Relaxed structures: Si0.5Ge0.5/Si0.6875Ge0.3125 on Ge(110)

Each layer is strained to the substrate's lattice, and an alloy is one quasirandom cell.

A superlattice of the two layers (Ge52Si76), relaxed in r2SCAN:
128
Lattice="7.9903 0 0 0 11.3 0 0 0 30.8719" pbc="T T T"
Ge 0.001 5.692 0.94
Ge 5.973 9.904 0.949
Ge 0.003 0.035 0.995
Si 3.994 0.005 1
Ge 2.021 4.263 0.98
Ge 5.969 4.252 1.013
Si 3.993 5.66 0.992
Ge 2.019 9.889 0.987
Si 4.025 1.391 2.931
Si 7.962 1.451 2.938
Si 5.979 2.795 2.945
Ge 0.03 7.108 2.933
Ge 2.013 2.791 2.954
Ge 3.964 7.043 2.954
Si 2.015 8.492 2.951
Ge 5.976 8.492 2.96
Si 5.96 4.214 4.835
Ge 0 5.577 4.849
Si 2.031 9.925 4.827
Si 2.031 4.215 4.897
Si 3.996 5.58 4.868
Si 5.961 9.926 4.891
Ge 0 11.295 4.863
Si 3.996 11.298 4.864
Si 0.03 1.448 6.788
Si 3.966 1.396 6.79
Si 2.013 2.788 6.778
Ge 5.979 2.786 6.774
Ge 4.029 7.044 6.784
Ge 7.959 7.102 6.772
Ge 2.015 8.495 6.765
Si 5.976 8.498 6.769
Ge 0.001 0.049 8.744
Si 3.996 0.045 8.741
Ge 2.03 4.227 8.714
Ge 0.001 5.647 8.737
Si 3.996 5.642 8.738
Ge 5.961 9.922 8.715
Ge 5.962 4.227 8.773
Ge 2.03 9.922 8.771
Si 4.026 1.395 10.693
Si 7.962 1.45 10.699
Ge 2.014 2.789 10.715
Si 5.978 2.79 10.712
Ge 3.962 7.04 10.693
Ge 0.033 7.102 10.702
Si 2.016 8.495 10.714
Ge 5.975 8.493 10.72
Si 5.963 4.216 12.596
Ge 0.001 5.583 12.626
Si 3.995 5.585 12.615
Si 2.03 9.918 12.596
Ge 0.001 11.293 12.621
Si 3.995 11.296 12.617
Si 2.029 4.214 12.659
Si 5.961 9.921 12.659
Si 3.968 1.389 14.547
Ge 5.982 2.791 14.545
Ge 4.03 7.045 14.534
Ge 2.012 8.504 14.549
Si 0.028 1.426 14.566
Si 2.009 2.793 14.556
Ge 7.958 7.099 14.553
Si 5.98 8.509 14.555
Si 2.025 4.233 16.438
Si 5.965 4.221 16.489
Si 4 5.595 16.455
Ge 7.986 5.613 16.507
Si 1.994 9.94 16.493
Si 5.996 9.918 16.464
Si 3.997 11.286 16.469
Si 7.989 11.293 16.453
Si 7.966 1.41 18.347
Ge 3.988 7.107 18.329
Si 4.018 1.392 18.385
Ge 1.996 2.795 18.372
Si 5.992 2.773 18.357
Si 0.006 7.111 18.403
Si 1.972 8.495 18.371
Si 6.018 8.486 18.367
Si 1.957 4.269 20.284
Ge 6.033 4.251 20.265
Ge 3.969 5.635 20.287
Si 0.024 5.694 20.299
Si 2.015 9.877 20.296
Si 5.975 9.87 20.293
Si 3.999 11.239 20.266
Ge 7.985 11.275 20.292
Si 0.002 1.391 22.246
Ge 3.99 1.369 22.211
Ge 1.967 2.825 22.213
Ge 6.02 2.8 22.243
Si 0.001 7.109 22.207
Si 1.976 8.495 22.231
Si 6.015 8.487 22.221
Ge 3.995 7.1 22.252
Si 2.016 4.267 24.137
Si 3.997 5.611 24.144
Ge 7.987 5.657 24.148
Si 1.984 9.908 24.146
Si 6.007 9.9 24.136
Si -0.001 11.279 24.139
Si 5.972 4.244 24.166
Si 3.995 11.247 24.164
Si 7.967 1.412 26.022
Ge 1.996 2.798 26.047
Si 5.993 2.778 26.027
Ge 3.991 7.108 26.027
Si 1.971 8.491 26.046
Si 6.019 8.484 26.044
Si 4.018 1.387 26.059
Si 0.004 7.116 26.072
Ge 6.031 4.25 27.941
Si 4 11.243 27.949
Si 1.959 4.271 27.96
Ge 3.97 5.629 27.978
Si 0.023 5.688 27.96
Si 2.016 9.884 27.963
Si 5.974 9.875 27.96
Ge 7.985 11.277 27.97
Si 0.005 1.413 29.905
Ge 3.988 1.376 29.892
Ge 1.971 2.82 29.872
Ge 6.016 2.795 29.91
Si 0.003 7.113 29.861
Ge 3.994 7.1 29.938
Si 1.98 8.487 29.884
Si 6.012 8.476 29.871
